Relaxed crystal structures

Ba2GaGeN (P21/m), relaxed in PBE:
{"group": "P2_1/m", "cell": {"a": 7.304, "b": 4.241, "c": 9.366, "beta": 108.94}, "sites": [["Ba", "2e", 0.1913, 0.25, 0.3814], ["Ba", "2e", 0.2031, 0.25, 0.9611], ["Ga", "2e", 0.5414, 0.25, 0.755], ["Ge", "2e", 0.6591, 0.25, 0.2979], ["N", "2e", 0.8178, 0.25, 0.8285]]}

Ti2GaN (P63/mmc), relaxed in PBE:
{"group": "P6_3/mmc", "cell": {"a": 3.014, "c": 13.333}, "sites": [["Ti", "4f", "1/3", "2/3", 0.0862], ["Ga", "2d", "1/3", "2/3", 0.75], ["N", "2a", 0, 0, 0]]}

Nd3GaN (Pm-3m), relaxed in PBE:
{"group": "Pm-3m", "cell": {"a": 4.977}, "sites": [["Nd", "3c", 0, 0.5, 0.5], ["Ga", "1a", 0, 0, 0], ["N", "1b", 0.5, 0.5, 0.5]]}

Zr2InN (P63/mmc), relaxed in PBE:
{"group": "P6_3/mmc", "cell": {"a": 3.298, "c": 14.979}, "sites": [["Zr", "4f", "1/3", "2/3", 0.0834], ["In", "2d", "1/3", "2/3", 0.75], ["N", "2a", 0, 0, 0]]}

La3PbN (Pm-3m), relaxed in PBE:
{"group": "Pm-3m", "cell": {"a": 5.139}, "sites": [["La", "3c", 0, 0.5, 0.5], ["Pb", "1a", 0, 0, 0], ["N", "1b", 0.5, 0.5, 0.5]]}
